Relaxed structures from a DFT study of these cases:
- the reaction N-H* + RuCp2 → N-Ru(C5H5)* + CpH (RuCp2 = bis(cyclopentadienyl)ruthenium) on amorphous Si3N4 with 4.3 NH2 and 4.3 NH per nm²
- bis(cyclopentadienyl)ruthenium adsorbed on amorphous Si3N4 with 4.3 NH2 and 4.3 NH per nm²

They can include metastable forms and reference structures, such as a clean host or a free molecule. Learned potentials proposed many of the starting structures, and made any amorphous part.

A slab (C10H38N46RuSi31), relaxed in r2SCAN+rVV10 with the first 39 atoms held:
126
Lattice="10.7284 0 0 0.5929 10.8538 0 0 0 30" pbc="T T F"
H 2.188 4.547 6
H 5.754 2.33 6.18
H 10.494 4.26 6.169
H 3.997 7.335 6.398
H 6.981 8.052 6.418
H 3.483 2.948 6.589
H 6.258 10.457 6.727
H 5.228 4.858 6.786
Si 1.007 4.578 6.898
H 1.956 8.568 7.009
H 10.335 1.802 7.178
N 3.734 6.919 7.282
Si 5.192 1.868 7.478
N 3.711 2.662 7.536
N 8.811 6.255 7.483
H 2.967 10.382 7.474
N 5.474 0.144 7.553
H 8.732 0.884 7.606
H 11.187 8.916 7.608
N 0.959 6.191 7.706
Si 7.428 7.49 7.714
N 8.138 0.096 7.828
Si 4.791 5.75 7.882
Si 2.231 7.385 7.867
N 10.335 8.554 8.019
N 1.193 3.546 8.276
Si 10.277 6.88 8.401
N 3.258 10.443 8.433
Si 10.619 2.415 8.501
N 6.178 6.616 8.522
Si 6.696 0.455 8.708
N 6.376 2.136 8.84
Si 2.89 3.427 8.774
Si 9.291 9.658 8.783
Si 8.696 4.95 8.914
N 7.897 8.588 8.904
N 9.094 3.269 8.985
N 3.942 4.813 9.137
N 2.371 7.853 9.543
Si 2.261 0.795 9.616
N 0.538 1.139 9.563
Si 3.484 9.261 9.629
Si 7.496 3.029 9.838
N 9.806 5.955 9.787
N 7.275 4.741 9.895
N 3.077 2.26 9.995
N 4.978 8.625 9.998
Si 6.636 8.917 10.037
Si 6.423 6.2 10.216
N 7.098 10.531 10.342
N 9.641 10.523 10.316
Si 3.916 5.098 10.822
N 3.425 10.559 10.808
Si 10.523 0.267 10.897
Si 1.961 7.07 11.098
N 7.032 7.592 11.1
N 5.012 6.283 11.248
N 2.288 5.347 11.262
N 7.787 2.459 11.459
Si 10.04 5.741 11.451
Si 8.418 10.344 11.509
Si 3.648 2.448 11.621
N 4.626 3.793 11.598
Si 4.7 7.944 11.614
N 0.969 9.678 11.598
N 10.529 4.113 11.844
N 11.106 7.058 11.753
N 3.033 7.992 12.141
N 4.737 1.27 12.239
N 10.474 1.349 12.274
Si 9.433 2.77 12.281
Si 4.375 10.707 12.263
Si 1.473 4.263 12.398
Si 10.635 8.579 12.411
N 8.957 8.868 12.373
Si 6.442 1.781 12.54
H 5.07 4.023 12.481
N 8.735 6.033 12.519
Si 7.914 7.514 12.545
N 2.217 2.69 12.576
N 5.258 9.278 12.588
Si 2.144 9.367 12.834
N 7.371 0.392 12.899
Si 1.264 1.397 13.229
H 8.512 5.292 13.175
N 2.941 10.831 13.318
H 5.779 9.124 13.446
H 7.785 10.665 13.706
N 6.179 2.871 13.832
N 8.989 3.194 13.911
N 1.647 4.999 13.943
N 0.854 8.824 13.862
H 1.417 5.981 14.016
N 7.032 7.647 14.036
H 6.914 3.447 14.211
H 6.333 6.935 14.214
H 8.568 2.427 14.426
H 5.367 2.772 14.417
H 9.818 3.466 14.43
H 0.89 8.223 14.672
N 0.776 1.844 14.828
H 1.325 4.483 14.75
H 9.833 6.118 14.887
H 7.634 7.716 14.854
H 9.365 9.794 14.856
H 10.706 1.332 15.184
H 1.524 1.771 15.507
C 9.296 9.79 15.933
C 9.788 6.16 15.966
H 7.614 5.821 16.388
H 7.109 9.533 16.353
H 0.709 10.038 16.516
H 1.198 6.476 16.567
C 8.116 9.641 16.727
C 8.61 6.005 16.761
C 10.409 9.918 16.821
C 10.893 6.348 16.854
Ru 9.475 7.978 17.142
C 8.985 6.099 18.135
C 8.5 9.676 18.102
C 10.396 6.311 18.193
C 9.918 9.849 18.16
H 7.837 9.593 18.949
H 8.321 6.015 18.981
H 10.985 6.42 19.091
H 10.511 9.916 19.058

A slab (C10H38N46RuSi31), relaxed in r2SCAN+rVV10 with the first 39 atoms held:
126
Lattice="10.7284 0 0 0.5929 10.8538 0 0 0 30" pbc="T T F"
H 2.188 4.547 6
H 5.754 2.33 6.18
H 10.494 4.26 6.169
H 3.997 7.335 6.398
H 6.981 8.052 6.418
H 3.483 2.948 6.589
H 6.258 10.457 6.727
H 5.228 4.858 6.786
Si 1.007 4.578 6.898
H 1.956 8.568 7.009
H 10.335 1.802 7.178
N 3.734 6.919 7.282
Si 5.192 1.868 7.478
N 3.711 2.662 7.536
N 8.811 6.255 7.483
H 2.967 10.382 7.474
N 5.474 0.144 7.553
H 8.732 0.884 7.606
H 11.187 8.916 7.608
N 0.959 6.191 7.706
Si 7.428 7.49 7.714
N 8.138 0.096 7.828
Si 4.791 5.75 7.882
Si 2.231 7.385 7.867
N 10.335 8.554 8.019
N 1.193 3.546 8.276
Si 10.277 6.88 8.401
N 3.258 10.443 8.433
Si 10.619 2.415 8.501
N 6.178 6.616 8.522
Si 6.696 0.455 8.708
N 6.376 2.136 8.84
Si 2.89 3.427 8.774
Si 9.291 9.658 8.783
Si 8.696 4.95 8.914
N 7.897 8.588 8.904
N 9.094 3.269 8.985
N 3.942 4.813 9.137
N 2.371 7.853 9.543
Si 2.264 0.795 9.617
N 0.543 1.139 9.56
Si 3.487 9.261 9.63
Si 7.5 3.026 9.837
N 9.793 5.971 9.779
N 7.278 4.74 9.9
N 3.077 2.263 10.001
N 4.981 8.623 9.999
Si 6.64 8.918 10.041
Si 6.425 6.2 10.217
N 7.106 10.531 10.345
N 9.654 10.528 10.313
Si 3.926 5.088 10.826
N 3.433 10.56 10.808
Si 10.538 0.271 10.904
Si 1.968 7.061 11.105
N 7.032 7.591 11.107
N 2.306 5.337 11.301
N 5.015 6.279 11.252
Si 10.026 5.744 11.431
N 7.799 2.444 11.451
Si 8.435 10.339 11.503
Si 3.657 2.451 11.626
N 4.654 3.782 11.582
Si 4.707 7.942 11.616
N 0.968 9.676 11.608
N 11.107 7.046 11.748
N 10.505 4.105 11.759
N 3.039 7.988 12.141
N 4.74 1.269 12.255
N 10.513 1.356 12.279
Si 9.45 2.755 12.261
Si 4.376 10.704 12.272
H 5.15 3.982 12.447
Si 1.412 4.242 12.372
Si 10.644 8.569 12.414
N 8.97 8.862 12.357
Si 6.46 1.766 12.538
N 8.736 6.03 12.521
Si 7.927 7.518 12.548
N 2.232 2.723 12.592
N 5.259 9.274 12.593
Si 2.144 9.358 12.836
N 7.393 0.381 12.897
H 8.505 5.282 13.165
Si 1.31 1.407 13.281
N 2.94 10.816 13.319
H 5.793 9.114 13.44
H 7.87 10.666 13.723
N 6.241 2.896 13.8
N 9.069 3.23 13.895
H 4.712 5.528 13.949
N 0.865 8.787 13.873
N 1.168 4.844 13.987
H 0.672 5.728 14.018
H 7.031 3.425 14.143
N 7.096 7.695 14.06
H 9.877 3.707 14.291
H 8.831 2.456 14.506
H 5.512 2.772 14.483
H 6.596 6.906 14.458
H 1.998 4.931 14.561
H 1 8.076 14.579
H 7.694 8.075 14.782
N 1.032 1.77 14.927
C 4.332 5.589 14.959
H 0.749 2.703 15.184
H 3.761 3.463 15.437
H 4.43 7.783 15.392
H 0.617 1.064 15.516
H 8.156 5.241 15.503
C 3.846 4.495 15.747
C 4.168 6.788 15.72
C 7.663 5.211 16.463
H 7.197 3.035 16.707
Ru 5.509 5.423 16.79
C 3.381 5.024 16.991
C 3.584 6.438 16.975
C 7.164 4.037 17.106
H 7.696 7.348 17.142
C 7.423 6.321 17.33
H 2.946 4.452 17.795
H 3.339 7.123 17.772
C 6.62 4.421 18.369
C 6.781 5.833 18.508
H 6.165 3.761 19.092
H 6.474 6.427 19.355

A slab (C10H38N46RuSi31), relaxed in r2SCAN+rVV10 with the first 39 atoms held:
126
Lattice="10.7284 0 0 0.5929 10.8538 0 0 0 30" pbc="T T F"
H 2.188 4.547 6
H 5.754 2.33 6.18
H 10.494 4.26 6.169
H 3.997 7.335 6.398
H 6.981 8.052 6.418
H 3.483 2.948 6.589
H 6.258 10.457 6.727
H 5.228 4.858 6.786
Si 1.007 4.578 6.898
H 1.956 8.568 7.009
H 10.335 1.802 7.178
N 3.734 6.919 7.282
Si 5.192 1.868 7.478
N 3.711 2.662 7.536
N 8.811 6.255 7.483
H 2.967 10.382 7.474
N 5.474 0.144 7.553
H 8.732 0.884 7.606
H 11.187 8.916 7.608
N 0.959 6.191 7.706
Si 7.428 7.49 7.714
N 8.138 0.096 7.828
Si 4.791 5.75 7.882
Si 2.231 7.385 7.867
N 10.335 8.554 8.019
N 1.193 3.546 8.276
Si 10.277 6.88 8.401
N 3.258 10.443 8.433
Si 10.619 2.415 8.501
N 6.178 6.616 8.522
Si 6.696 0.455 8.708
N 6.376 2.136 8.84
Si 2.89 3.427 8.774
Si 9.291 9.658 8.783
Si 8.696 4.95 8.914
N 7.897 8.588 8.904
N 9.094 3.269 8.985
N 3.942 4.813 9.137
N 2.371 7.853 9.543
Si 2.256 0.796 9.612
N 0.536 1.145 9.566
Si 3.473 9.262 9.639
Si 7.491 3.033 9.844
N 9.797 5.969 9.789
N 7.276 4.75 9.9
N 3.081 2.259 9.991
N 4.974 8.639 9.991
Si 6.623 8.929 10.01
Si 6.404 6.202 10.219
N 7.098 10.532 10.34
N 9.644 10.525 10.302
Si 3.912 5.083 10.821
N 3.4 10.564 10.811
Si 10.52 0.266 10.895
Si 1.996 7.074 11.11
N 6.937 7.639 11.149
N 4.993 6.273 11.229
N 2.294 5.342 11.266
N 7.77 2.463 11.467
Si 10.057 5.75 11.45
Si 8.429 10.299 11.488
Si 3.641 2.433 11.619
N 4.627 3.779 11.613
Si 4.779 7.946 11.632
N 0.962 9.675 11.592
N 10.529 4.109 11.813
N 0.411 7.047 11.761
N 3.074 8.018 12.142
N 4.722 1.245 12.228
N 10.445 1.347 12.277
Si 9.422 2.784 12.27
N 8.962 8.823 12.31
Si 4.329 10.699 12.279
Si 1.466 4.251 12.386
Si 10.638 8.563 12.405
Si 6.427 1.744 12.531
H 5.02 4.055 12.504
N 8.758 6.043 12.526
N 2.203 2.67 12.562
Si 7.894 7.491 12.567
N 5.22 9.282 12.697
Si 2.128 9.362 12.838
H 6.184 9.566 12.846
N 7.272 0.286 12.86
H 8.492 5.267 13.125
Si 1.24 1.393 13.227
N 2.909 10.831 13.327
H 8.159 10.84 13.775
N 6.222 2.741 13.907
N 8.991 3.268 13.881
N 1.637 4.927 13.947
N 0.836 8.823 13.861
N 6.985 7.413 14.011
H 6.787 3.555 14.092
H 1.386 5.884 14.14
H 6.224 8.029 14.25
H 8.459 2.612 14.44
H 5.322 2.764 14.357
H 9.823 3.522 14.403
H 1.455 4.339 14.748
H 0.921 8.2 14.656
N 0.758 1.829 14.835
H 7.437 7.035 14.831
H 3.123 7.14 14.776
H 10.074 6.37 14.882
H 10.667 1.328 15.157
H 1.497 1.673 15.511
C 3.065 7.225 15.852
C 10.147 6.506 15.952
H 9.757 8.693 16.218
H 2.654 9.4 16.172
H 3.449 5.129 16.518
C 2.829 8.422 16.597
H 10.575 4.431 16.685
C 9.961 7.732 16.665
C 3.252 6.157 16.779
C 10.401 5.474 16.907
Ru 1.247 6.982 17.07
C 2.878 8.093 17.986
C 3.141 6.692 18.099
C 10.095 7.455 18.06
C 10.367 6.06 18.209
H 2.741 8.78 18.807
H 10.007 8.173 18.86
H 3.236 6.138 19.02
H 10.519 5.541 19.143

A slab (C10H38N46RuSi31), relaxed in r2SCAN+rVV10 with the first 39 atoms held:
126
Lattice="10.7284 0 0 0.5929 10.8538 0 0 0 30" pbc="T T F"
H 2.188 4.547 6
H 5.754 2.33 6.18
H 10.494 4.26 6.169
H 3.997 7.335 6.398
H 6.981 8.052 6.418
H 3.483 2.948 6.589
H 6.258 10.457 6.727
H 5.228 4.858 6.786
Si 1.007 4.578 6.898
H 1.956 8.568 7.009
H 10.335 1.802 7.178
N 3.734 6.919 7.282
Si 5.192 1.868 7.478
N 3.711 2.662 7.536
N 8.811 6.255 7.483
H 2.967 10.382 7.474
N 5.474 0.144 7.553
H 8.732 0.884 7.606
H 11.187 8.916 7.608
N 0.959 6.191 7.706
Si 7.428 7.49 7.714
N 8.138 0.096 7.828
Si 4.791 5.75 7.882
Si 2.231 7.385 7.867
N 10.335 8.554 8.019
N 1.193 3.546 8.276
Si 10.277 6.88 8.401
N 3.258 10.443 8.433
Si 10.619 2.415 8.501
N 6.178 6.616 8.522
Si 6.696 0.455 8.708
N 6.376 2.136 8.84
Si 2.89 3.427 8.774
Si 9.291 9.658 8.783
Si 8.696 4.95 8.914
N 7.897 8.588 8.904
N 9.094 3.269 8.985
N 3.942 4.813 9.137
N 2.371 7.853 9.543
Si 2.262 0.794 9.616
N 0.54 1.14 9.561
Si 3.485 9.26 9.628
Si 7.496 3.029 9.838
N 9.802 5.962 9.788
N 7.274 4.741 9.894
N 3.081 2.259 9.993
N 4.979 8.625 9.998
Si 6.638 8.916 10.039
Si 6.422 6.199 10.217
N 7.098 10.53 10.344
N 9.639 10.527 10.313
Si 3.914 5.098 10.822
N 3.429 10.558 10.808
Si 10.521 0.269 10.892
Si 1.96 7.068 11.099
N 7.031 7.589 11.102
N 5.01 6.282 11.249
N 2.286 5.345 11.258
N 7.787 2.46 11.46
Si 10.04 5.744 11.452
Si 8.421 10.341 11.51
Si 3.653 2.444 11.619
N 4.625 3.793 11.6
Si 4.702 7.944 11.613
N 0.968 9.679 11.584
N 10.528 4.111 11.824
N 11.109 7.057 11.763
N 3.033 7.992 12.141
N 4.743 1.269 12.241
N 10.474 1.35 12.27
Si 9.434 2.773 12.274
Si 4.381 10.705 12.262
Si 1.468 4.253 12.385
Si 10.637 8.584 12.417
N 8.957 8.864 12.368
Si 6.449 1.777 12.544
H 5.075 4.027 12.478
N 8.736 6.031 12.523
Si 7.915 7.511 12.547
N 2.217 2.681 12.567
N 5.26 9.275 12.591
Si 2.14 9.375 12.821
N 7.384 0.391 12.901
Si 1.265 1.392 13.221
H 8.552 5.309 13.212
N 2.946 10.831 13.315
H 5.766 9.12 13.457
H 7.831 10.663 13.715
N 6.193 2.857 13.844
N 9.009 3.212 13.905
N 1.636 4.935 13.945
N 0.855 8.843 13.86
N 7.032 7.643 14.039
H 1.363 5.887 14.138
H 6.903 3.48 14.195
H 6.334 6.933 14.234
H 8.578 2.461 14.432
H 5.354 2.805 14.396
H 9.851 3.476 14.408
H 3.163 7.11 14.64
H 1.468 4.343 14.746
H 0.96 8.218 14.651
N 0.785 1.81 14.837
H 7.623 7.731 14.858
H 10.128 6.479 14.987
H 10.714 1.275 15.158
H 1.535 1.662 15.502
C 3.193 7.205 15.716
H 2.866 9.393 16.045
C 10.273 6.611 16.051
H 9.988 8.813 16.342
H 3.554 5.101 16.372
C 3.043 8.413 16.464
C 3.409 6.137 16.638
H 10.672 4.521 16.752
C 10.176 7.842 16.774
C 10.551 5.569 16.987
Ru 1.454 7.024 17.052
C 3.174 8.091 17.85
C 3.402 6.684 17.958
C 10.387 7.557 18.158
C 10.619 6.153 18.289
H 3.108 8.787 18.672
H 3.54 6.134 18.875
H 10.375 8.276 18.963
H 10.813 5.626 19.211

A slab (C10H38N46RuSi31), relaxed in r2SCAN+rVV10 with the first 39 atoms held:
126
Lattice="10.7284 0 0 0.5929 10.8538 0 0 0 30" pbc="T T F"
H 2.188 4.547 6
H 5.754 2.33 6.18
H 10.494 4.26 6.169
H 3.997 7.335 6.398
H 6.981 8.052 6.418
H 3.483 2.948 6.589
H 6.258 10.457 6.727
H 5.228 4.858 6.786
Si 1.007 4.578 6.898
H 1.956 8.568 7.009
H 10.335 1.802 7.178
N 3.734 6.919 7.282
Si 5.192 1.868 7.478
N 3.711 2.662 7.536
N 8.811 6.255 7.483
H 2.967 10.382 7.474
N 5.474 0.144 7.553
H 8.732 0.884 7.606
H 11.187 8.916 7.608
N 0.959 6.191 7.706
Si 7.428 7.49 7.714
N 8.138 0.096 7.828
Si 4.791 5.75 7.882
Si 2.231 7.385 7.867
N 10.335 8.554 8.019
N 1.193 3.546 8.276
Si 10.277 6.88 8.401
N 3.258 10.443 8.433
Si 10.619 2.415 8.501
N 6.178 6.616 8.522
Si 6.696 0.455 8.708
N 6.376 2.136 8.84
Si 2.89 3.427 8.774
Si 9.291 9.658 8.783
Si 8.696 4.95 8.914
N 7.897 8.588 8.904
N 9.094 3.269 8.985
N 3.942 4.813 9.137
N 2.371 7.853 9.543
Si 2.261 0.795 9.616
N 0.538 1.138 9.563
Si 3.484 9.261 9.629
Si 7.496 3.029 9.839
N 9.806 5.956 9.787
N 7.275 4.741 9.895
N 3.077 2.26 9.995
N 4.978 8.625 9.998
Si 6.636 8.918 10.037
Si 6.423 6.2 10.216
N 7.098 10.531 10.342
N 9.641 10.523 10.316
Si 3.915 5.099 10.822
N 3.426 10.559 10.808
Si 10.523 0.267 10.897
Si 1.961 7.07 11.098
N 7.032 7.593 11.1
N 5.011 6.283 11.248
N 2.288 5.347 11.262
N 7.787 2.458 11.459
Si 10.041 5.741 11.451
Si 8.418 10.344 11.509
Si 3.648 2.448 11.62
N 4.626 3.793 11.598
Si 4.7 7.944 11.614
N 0.969 9.678 11.597
N 10.529 4.113 11.844
N 11.106 7.058 11.753
N 3.033 7.993 12.14
N 4.737 1.27 12.239
N 10.474 1.349 12.274
Si 9.433 2.77 12.281
Si 4.376 10.707 12.264
Si 1.473 4.263 12.398
Si 10.635 8.58 12.411
N 8.957 8.868 12.373
Si 6.442 1.781 12.54
H 5.071 4.024 12.48
N 8.735 6.033 12.519
Si 7.914 7.514 12.545
N 2.217 2.69 12.576
N 5.259 9.278 12.589
Si 2.144 9.368 12.834
N 7.371 0.392 12.899
Si 1.264 1.398 13.23
H 8.511 5.292 13.174
N 2.941 10.831 13.319
H 5.781 9.125 13.445
H 7.788 10.666 13.708
N 6.18 2.871 13.833
N 8.989 3.197 13.91
N 1.648 4.999 13.943
N 0.854 8.825 13.862
H 1.415 5.98 14.016
N 7.033 7.647 14.037
H 6.912 3.452 14.209
H 6.333 6.936 14.214
H 8.567 2.432 14.428
H 5.36 2.782 14.41
H 9.817 3.472 14.429
H 1.327 4.482 14.75
H 0.89 8.226 14.673
N 0.775 1.844 14.828
H 9.827 6.129 14.884
H 7.637 7.713 14.854
H 9.37 9.792 14.868
H 10.702 1.335 15.182
H 1.521 1.766 15.509
C 9.296 9.788 15.945
C 9.794 6.164 15.964
H 7.626 5.814 16.409
H 7.109 9.509 16.356
H 1.208 6.49 16.542
H 0.706 10.048 16.536
C 8.114 9.628 16.734
C 8.625 6.001 16.772
C 10.908 6.354 16.84
C 10.405 9.922 16.836
Ru 9.482 7.975 17.149
C 9.016 6.092 18.142
C 8.493 9.662 18.111
C 10.426 6.311 18.185
C 9.909 9.846 18.174
H 8.361 6.003 18.995
H 7.827 9.57 18.954
H 11.025 6.421 19.075
H 10.498 9.914 19.075

A slab (C10H38N46RuSi31), relaxed in r2SCAN+rVV10 with the first 39 atoms held:
126
Lattice="10.7284 0 0 0.5929 10.8538 0 0 0 30" pbc="T T F"
H 2.188 4.547 6
H 5.754 2.33 6.18
H 10.494 4.26 6.169
H 3.997 7.335 6.398
H 6.981 8.052 6.418
H 3.483 2.948 6.589
H 6.258 10.457 6.727
H 5.228 4.858 6.786
Si 1.007 4.578 6.898
H 1.956 8.568 7.009
H 10.335 1.802 7.178
N 3.734 6.919 7.282
Si 5.192 1.868 7.478
N 3.711 2.662 7.536
N 8.811 6.255 7.483
H 2.967 10.382 7.474
N 5.474 0.144 7.553
H 8.732 0.884 7.606
H 11.187 8.916 7.608
N 0.959 6.191 7.706
Si 7.428 7.49 7.714
N 8.138 0.096 7.828
Si 4.791 5.75 7.882
Si 2.231 7.385 7.867
N 10.335 8.554 8.019
N 1.193 3.546 8.276
Si 10.277 6.88 8.401
N 3.258 10.443 8.433
Si 10.619 2.415 8.501
N 6.178 6.616 8.522
Si 6.696 0.455 8.708
N 6.376 2.136 8.84
Si 2.89 3.427 8.774
Si 9.291 9.658 8.783
Si 8.696 4.95 8.914
N 7.897 8.588 8.904
N 9.094 3.269 8.985
N 3.942 4.813 9.137
N 2.371 7.853 9.543
Si 2.258 0.797 9.612
N 0.539 1.143 9.56
Si 3.472 9.263 9.64
Si 7.495 3.03 9.846
N 9.787 5.979 9.786
N 7.279 4.75 9.907
N 3.083 2.259 9.991
N 4.974 8.64 9.99
Si 6.623 8.931 10.009
Si 6.404 6.203 10.218
N 7.101 10.533 10.341
N 9.649 10.525 10.3
Si 3.921 5.074 10.826
N 3.401 10.567 10.815
Si 10.53 0.263 10.893
Si 2.001 7.066 11.113
N 4.994 6.272 11.227
N 6.933 7.641 11.151
N 2.305 5.331 11.291
Si 10.043 5.755 11.44
N 7.782 2.456 11.467
Si 8.435 10.296 11.484
Si 3.647 2.434 11.62
N 4.64 3.772 11.608
Si 4.784 7.946 11.63
N 0.965 9.666 11.588
N 10.506 4.111 11.768
N 0.412 7.035 11.761
N 3.079 8.012 12.141
N 4.724 1.247 12.241
N 10.468 1.347 12.269
Si 9.438 2.767 12.264
N 8.97 8.816 12.301
Si 4.329 10.701 12.286
Si 1.425 4.226 12.36
Si 10.644 8.556 12.402
Si 6.438 1.737 12.537
H 5.093 4.005 12.487
N 8.763 6.05 12.542
N 2.202 2.68 12.558
Si 7.892 7.5 12.568
N 5.221 9.283 12.696
Si 2.13 9.353 12.835
H 6.184 9.57 12.848
N 7.271 0.269 12.862
H 8.392 5.259 13.055
Si 1.254 1.384 13.263
N 2.908 10.817 13.336
H 7.626 0.006 13.768
N 6.247 2.809 13.847
N 9.083 3.225 13.907
N 0.844 8.803 13.854
N 1.308 4.778 14
N 6.981 7.426 14.009
H 7.042 3.326 14.198
H 1.037 5.74 14.162
H 6.217 8.039 14.245
H 9.842 3.802 14.264
H 8.961 2.449 14.548
H 5.52 2.641 14.524
H 2.124 4.59 14.567
H 0.936 8.176 14.644
H 3.092 6.955 14.696
H 7.417 7.03 14.828
N 0.827 1.663 14.905
H 9.985 6.546 14.999
H 0.708 2.626 15.188
H 1.436 1.185 15.554
C 3.09 7.092 15.769
H 2.826 9.304 15.972
C 10.132 6.688 16.061
H 9.933 8.904 16.305
C 2.962 8.344 16.448
H 3.394 5.018 16.569
H 10.444 4.599 16.802
C 3.256 6.073 16.756
C 10.078 7.935 16.759
C 10.358 5.653 17.019
Ru 1.319 7.039 17.074
C 3.054 8.097 17.851
C 3.236 6.693 18.042
C 10.263 7.667 18.15
C 10.435 6.257 18.31
H 2.995 8.84 18.631
H 10.275 8.401 18.94
H 3.341 6.19 18.991
H 10.597 5.741 19.244

A slab (H28N46Si31), relaxed in r2SCAN+rVV10 with the first 39 atoms held:
105
Lattice="10.7284 0 0 0.5929 10.8538 0 0 0 30" pbc="T T F"
H 2.188 4.547 6
H 5.754 2.33 6.18
H 10.494 4.26 6.169
H 3.997 7.335 6.398
H 6.981 8.052 6.418
H 3.483 2.948 6.589
H 6.258 10.457 6.727
H 5.228 4.858 6.786
Si 1.007 4.578 6.898
H 1.956 8.568 7.009
H 10.335 1.802 7.178
N 3.734 6.919 7.282
Si 5.192 1.868 7.478
N 3.711 2.662 7.536
N 8.811 6.255 7.483
H 2.967 10.382 7.474
N 5.474 0.144 7.553
H 8.732 0.884 7.606
H 11.187 8.916 7.608
N 0.959 6.191 7.706
Si 7.428 7.49 7.714
N 8.138 0.096 7.828
Si 4.791 5.75 7.882
Si 2.231 7.385 7.867
N 10.335 8.554 8.019
N 1.193 3.546 8.276
Si 10.277 6.88 8.401
N 3.258 10.443 8.433
Si 10.619 2.415 8.501
N 6.178 6.616 8.522
Si 6.696 0.455 8.708
N 6.376 2.136 8.84
Si 2.89 3.427 8.774
Si 9.291 9.658 8.783
Si 8.696 4.95 8.914
N 7.897 8.588 8.904
N 9.094 3.269 8.985
N 3.942 4.813 9.137
N 2.371 7.853 9.543
Si 2.262 0.796 9.616
N 0.541 1.135 9.557
Si 3.484 9.262 9.63
Si 7.498 3.028 9.839
N 9.795 5.968 9.783
N 7.276 4.741 9.897
N 3.08 2.261 9.997
N 4.978 8.627 9.998
Si 6.637 8.919 10.038
Si 6.423 6.199 10.214
N 7.104 10.531 10.345
N 9.649 10.518 10.316
Si 3.922 5.09 10.826
N 3.424 10.56 10.811
Si 10.532 0.265 10.9
Si 1.964 7.062 11.102
N 7.032 7.591 11.098
N 5.012 6.282 11.248
N 2.298 5.337 11.282
Si 10.029 5.746 11.438
N 7.793 2.456 11.458
Si 8.428 10.336 11.509
Si 3.653 2.448 11.625
N 4.638 3.788 11.601
Si 4.702 7.944 11.613
N 0.965 9.675 11.613
N 10.509 4.113 11.789
N 11.107 7.047 11.756
N 3.036 7.985 12.144
N 4.739 1.269 12.25
N 10.499 1.357 12.265
Si 9.446 2.757 12.272
Si 4.374 10.705 12.269
Si 1.428 4.236 12.365
Si 10.637 8.57 12.423
N 8.96 8.858 12.372
Si 6.457 1.771 12.545
H 5.114 4.003 12.474
N 8.736 6.032 12.522
Si 7.915 7.513 12.541
N 2.216 2.7 12.576
N 5.259 9.276 12.587
Si 2.142 9.356 12.842
N 7.389 0.384 12.897
H 8.497 5.299 13.177
Si 1.279 1.387 13.266
N 2.94 10.816 13.327
H 5.769 9.123 13.451
H 7.901 10.684 13.737
N 6.226 2.892 13.822
N 9.087 3.184 13.923
N 0.861 8.789 13.873
N 1.306 4.848 13.995
N 7.026 7.63 14.033
H 0.964 5.801 14.051
H 7.06 3.313 14.216
H 6.371 6.881 14.222
H 9.841 3.756 14.297
H 8.985 2.379 14.532
H 5.51 2.688 14.502
H 2.17 4.791 14.519
H 0.964 8.125 14.625
H 7.623 7.737 14.843
N 0.857 1.653 14.909
H 0.751 2.609 15.217
H 1.445 1.143 15.552

A slab (C5H32N46RuSi31), relaxed in r2SCAN+rVV10 with the first 39 atoms held:
115
Lattice="10.7284 0 0 0.5929 10.8538 0 0 0 30" pbc="T T F"
H 2.188 4.547 6
H 5.754 2.33 6.18
H 10.494 4.26 6.169
H 3.997 7.335 6.398
H 6.981 8.052 6.418
H 3.483 2.948 6.589
H 6.258 10.457 6.727
H 5.228 4.858 6.786
Si 1.007 4.578 6.898
H 1.956 8.568 7.009
H 10.335 1.802 7.178
N 3.734 6.919 7.282
Si 5.192 1.868 7.478
N 3.711 2.662 7.536
N 8.811 6.255 7.483
H 2.967 10.382 7.474
N 5.474 0.144 7.553
H 8.732 0.884 7.606
H 11.187 8.916 7.608
N 0.959 6.191 7.706
Si 7.428 7.49 7.714
N 8.138 0.096 7.828
Si 4.791 5.75 7.882
Si 2.231 7.385 7.867
N 10.335 8.554 8.019
N 1.193 3.546 8.276
Si 10.277 6.88 8.401
N 3.258 10.443 8.433
Si 10.619 2.415 8.501
N 6.178 6.616 8.522
Si 6.696 0.455 8.708
N 6.376 2.136 8.84
Si 2.89 3.427 8.774
Si 9.291 9.658 8.783
Si 8.696 4.95 8.914
N 7.897 8.588 8.904
N 9.094 3.269 8.985
N 3.942 4.813 9.137
N 2.371 7.853 9.543
Si 2.26 0.795 9.618
N 0.539 1.139 9.563
Si 3.486 9.262 9.63
Si 7.498 3.027 9.84
N 9.796 5.964 9.781
N 7.277 4.741 9.898
N 3.074 2.263 10.001
N 4.98 8.626 10
Si 6.639 8.918 10.04
Si 6.426 6.201 10.216
N 7.102 10.531 10.343
N 9.647 10.523 10.317
Si 3.927 5.09 10.824
N 3.426 10.559 10.809
Si 10.527 0.274 10.906
Si 1.969 7.059 11.098
N 7.038 7.592 11.102
N 5.015 6.283 11.249
N 2.304 5.336 11.281
Si 10.03 5.744 11.436
N 7.79 2.45 11.458
Si 8.425 10.343 11.509
Si 3.653 2.449 11.627
N 4.644 3.786 11.596
Si 4.703 7.945 11.615
N 0.963 9.682 11.612
N 11.109 7.047 11.738
N 10.517 4.114 11.796
N 3.035 7.986 12.141
N 4.735 1.269 12.25
N 10.489 1.357 12.281
Si 9.438 2.767 12.281
Si 4.366 10.708 12.273
Si 1.434 4.242 12.372
Si 10.641 8.565 12.405
N 8.964 8.866 12.377
Si 6.449 1.773 12.543
H 5.115 4.004 12.47
N 8.74 6.034 12.521
Si 7.922 7.515 12.547
N 2.228 2.709 12.593
N 5.257 9.279 12.59
Si 2.141 9.36 12.837
N 7.379 0.385 12.902
H 8.53 5.305 13.194
Si 1.274 1.404 13.282
N 2.928 10.824 13.321
H 5.744 9.116 13.464
H 7.801 10.653 13.707
N 6.21 2.884 13.826
N 9.035 3.251 13.903
N 0.868 8.761 13.862
N 1.328 4.883 13.992
H 0.891 5.796 14.036
N 7.045 7.647 14.042
H 7.016 3.362 14.209
H 9.844 3.724 14.3
H 6.436 6.875 14.285
H 8.867 2.457 14.519
H 5.469 2.707 14.486
H 2.222 4.945 14.466
H 0.999 8.041 14.557
H 7.629 7.858 14.841
N 0.838 1.793 14.898
H 9.648 10.049 14.87
H 1.16 2.731 15.167
C 9.731 10.447 15.87
H 7.574 1.211 15.971
Ru 10.434 1.146 16.31
C 8.371 0.663 16.453
H 0.699 9.245 16.733
C 10.685 10.016 16.864
C 8.839 0.867 17.787
C 10.48 10.799 18.045
H 8.5 1.639 18.46
H 11.062 10.74 18.951
